Relaxed structures from a DFT study of TiF4 adsorbed on hydroxylated monoclinic ZrO2(-111), with 4.5 bridging OH per nm²

They can include metastable forms and reference structures, such as a clean host or a free molecule. Learned potentials proposed many of the starting structures, and made any amorphous part.

A slab (F4H12O78TiZr36), relaxed in r2SCAN+rVV10 with the first 45 atoms held:
131
Lattice="11.9703 0 0 -4.9808 11.1149 0 0 0 27" pbc="T T F"
H 0.136 2.003 5.001
H 6.455 5.707 5.001
H 0.808 9.414 5
H 7.439 2.711 5.131
H 1.79 6.416 5.131
H -3.862 10.115 5.135
O -0.314 2.757 5.399
O 6.005 6.461 5.4
O 0.357 10.167 5.4
O 7.946 3.331 5.665
O 2.297 7.037 5.664
O -3.355 10.739 5.665
O 10.665 0.424 6.316
O 5.014 4.129 6.315
O -0.636 7.834 6.316
O 4.149 0.677 6.63
O 8.146 0.699 6.563
Zr 9.684 2.355 6.648
O -1.501 4.382 6.631
O 2.496 4.404 6.561
Zr 4.033 6.059 6.648
O -3.155 8.109 6.562
O 4.819 8.087 6.63
Zr -1.617 9.764 6.647
Zr 3.741 2.632 7.046
Zr -1.91 6.337 7.046
Zr 4.411 10.042 7.046
Zr 6.226 0.108 7.101
Zr 0.575 3.813 7.1
Zr 6.894 7.518 7.101
O 1.75 2.014 7.175
O 8.07 5.719 7.178
O 2.42 9.424 7.178
Zr 0.501 0.4 7.405
Zr 6.821 4.106 7.405
Zr 1.17 7.811 7.405
O 5.89 2.14 7.743
O 0.24 5.845 7.743
O 6.559 9.55 7.743
O -0.659 2.231 8.026
O 5.661 5.936 8.027
O 0.011 9.641 8.027
O 8.57 3.07 8.241
O 2.919 6.775 8.241
O -2.731 10.48 8.24
O 3.798 3.007 8.979
O -1.863 6.709 8.988
O 4.47 10.429 8.996
O 6.693 0.19 9.319
O 1.022 3.898 9.303
O 7.352 7.595 9.331
O 0.238 0.315 9.543
O 6.572 4.018 9.546
O 0.913 7.731 9.546
Zr 5.565 2.025 9.838
Zr -0.095 5.738 9.84
Zr 6.22 9.447 9.87
O 4.248 0.467 10.02
O -1.41 4.169 10.05
O 4.918 7.874 10.028
Zr -0.27 2.334 10.158
Zr 6.04 6.036 10.173
Zr 0.39 9.753 10.165
Zr 8.622 3.542 10.282
Zr 2.968 7.259 10.256
Zr -2.683 10.966 10.254
O 9.749 1.73 10.444
O 4.089 5.433 10.391
O -1.566 9.137 10.406
Zr 8.45 0.147 10.603
Zr 2.773 3.869 10.564
Zr -2.882 7.573 10.588
O 1.786 1.876 10.86
O 8.106 5.547 10.924
O 2.46 9.293 10.895
O 7.298 1.983 11.11
O 1.642 5.693 11.089
O -4.002 9.414 11.113
O 4.561 2.929 11.414
O -1.112 6.613 11.43
O 5.223 10.304 11.48
O -0.205 2.829 12.178
O 6.085 6.494 12.203
O 0.436 10.213 12.181
O 3.314 7.311 12.37
O -2.328 11.073 12.391
O 8.964 3.605 12.53
O 8.165 0.081 12.738
O 2.456 3.754 12.655
O -3.224 7.47 12.686
Zr 1.539 1.778 13.022
Zr 2.169 9.171 13.015
Zr 7.83 5.477 13.065
O 0.24 0.189 13.306
Zr 7.678 2.036 13.333
Zr 2.144 5.79 13.312
O 0.936 7.598 13.294
Zr -3.555 9.506 13.33
Zr 4.567 3.252 13.359
O 6.594 3.854 13.425
Zr -1.075 7.009 13.363
Zr 5.268 10.633 13.49
O 5.743 1.447 13.649
O 0.174 5.249 13.739
Zr -1.184 3.693 13.753
O 4.183 5.214 13.777
Zr 4.96 7.222 13.787
O -1.474 8.946 13.773
O 6.487 8.905 13.835
Zr -0.697 10.957 13.772
O 3.974 9.086 14.015
O 9.843 1.632 14.1
O 3.319 1.763 14.12
O -2.336 5.501 14.102
O 0.555 2.72 14.643
O 1.078 10.028 14.742
O 6.696 6.299 14.762
O 3.012 6.823 15.024
O -2.66 10.539 15.027
H 1.62 10.635 15.261
H 7.188 6.82 15.404
H 2.564 7.568 15.44
H 1.859 0.127 15.499
O 7.827 1.856 15.469
H 0.447 2.319 15.52
F 4.861 10.838 15.723
F 10.138 3.448 15.818
Ti 9.75 1.568 16.082
H 7.162 2.019 16.143
F -0.491 1.432 16.663
F 8.979 1.57 17.69

A slab (F4H12O78TiZr36), relaxed in r2SCAN+rVV10 with the first 45 atoms held:
131
Lattice="11.9703 0 0 -4.9808 11.1149 0 0 0 27" pbc="T T F"
H 0.136 2.003 5.001
H 6.455 5.707 5.001
H 0.808 9.414 5
H 7.439 2.711 5.131
H 1.79 6.416 5.131
H -3.862 10.115 5.135
O -0.314 2.757 5.399
O 6.005 6.461 5.4
O 0.357 10.167 5.4
O 7.946 3.331 5.665
O 2.297 7.037 5.664
O -3.355 10.739 5.665
O 10.665 0.424 6.316
O 5.014 4.129 6.315
O -0.636 7.834 6.316
O 4.149 0.677 6.63
O 8.146 0.699 6.563
Zr 9.684 2.355 6.648
O -1.501 4.382 6.631
O 2.496 4.404 6.561
Zr 4.033 6.059 6.648
O -3.155 8.109 6.562
O 4.819 8.087 6.63
Zr -1.617 9.764 6.647
Zr 3.741 2.632 7.046
Zr -1.91 6.337 7.046
Zr 4.411 10.042 7.046
Zr 6.226 0.108 7.101
Zr 0.575 3.813 7.1
Zr 6.894 7.518 7.101
O 1.75 2.014 7.175
O 8.07 5.719 7.178
O 2.42 9.424 7.178
Zr 0.501 0.4 7.405
Zr 6.821 4.106 7.405
Zr 1.17 7.811 7.405
O 5.89 2.14 7.743
O 0.24 5.845 7.743
O 6.559 9.55 7.743
O -0.659 2.231 8.026
O 5.661 5.936 8.027
O 0.011 9.641 8.027
O 8.57 3.07 8.241
O 2.919 6.775 8.241
O -2.731 10.48 8.24
O 3.797 3.011 8.977
O -1.86 6.71 8.987
O 4.47 10.433 8.999
O 6.693 0.185 9.32
O 1.022 3.899 9.299
O 7.353 7.592 9.331
O 0.239 0.314 9.543
O 6.573 4.02 9.545
O 0.916 7.734 9.548
Zr 5.566 2.025 9.838
Zr -0.094 5.736 9.838
Zr 6.22 9.445 9.867
O 4.249 0.467 10.02
O 4.919 7.871 10.024
O -1.411 4.17 10.05
Zr -0.265 2.335 10.155
Zr 6.039 6.032 10.17
Zr 0.394 9.756 10.168
Zr 8.623 3.533 10.285
Zr 2.969 7.262 10.256
Zr -2.681 10.967 10.253
O 4.088 5.435 10.39
O -1.565 9.135 10.409
O 9.759 1.73 10.455
Zr 8.453 0.153 10.618
Zr 2.772 3.869 10.561
Zr -2.88 7.573 10.583
O 1.792 1.875 10.859
O 8.113 5.54 10.927
O 2.465 9.3 10.906
O 7.302 1.982 11.086
O 1.639 5.693 11.086
O -4 9.412 11.11
O 4.552 2.937 11.409
O -1.11 6.609 11.432
O 5.224 10.284 11.483
O -0.178 2.858 12.159
O 6.09 6.49 12.2
O 0.433 10.21 12.184
O 3.314 7.302 12.365
O -2.324 11.074 12.391
O 8.961 3.604 12.579
O 2.453 3.762 12.661
O -3.217 7.472 12.682
O 8.194 0.097 12.764
Zr 1.524 1.781 13.026
Zr 2.169 9.191 13.022
Zr 7.834 5.473 13.06
O 0.25 0.17 13.303
Zr 2.151 5.805 13.307
O 0.94 7.617 13.303
Zr -3.537 9.507 13.323
Zr 7.603 2.046 13.371
Zr 4.536 3.257 13.357
O 6.561 3.876 13.412
Zr -1.073 7.033 13.358
Zr 5.295 10.56 13.492
O 5.698 1.45 13.584
Zr -1.14 3.75 13.744
O 0.18 5.281 13.74
O 4.178 5.219 13.783
Zr 4.961 7.191 13.789
O 6.506 8.881 13.843
O -1.471 8.957 13.777
Zr -0.707 10.968 13.78
F 10.035 1.61 13.883
O 3.989 9.042 14.002
O 3.299 1.767 14.127
O -2.334 5.539 14.134
O 0.522 2.709 14.64
O 1.089 10.073 14.739
O 6.712 6.294 14.773
O 3.003 6.814 15.03
O -2.66 10.539 15.029
O 7.943 1.823 15.346
H 7.201 6.904 15.335
H 1.618 10.696 15.256
H 2.56 7.563 15.444
H 1.854 0.125 15.498
H 0.274 2.223 15.458
F 4.67 10.92 15.592
O 10.053 3.444 15.777
H 9.4 4.138 15.927
Ti 9.492 1.605 16.238
F 11.353 1.359 16.466
F 8.965 1.589 17.911
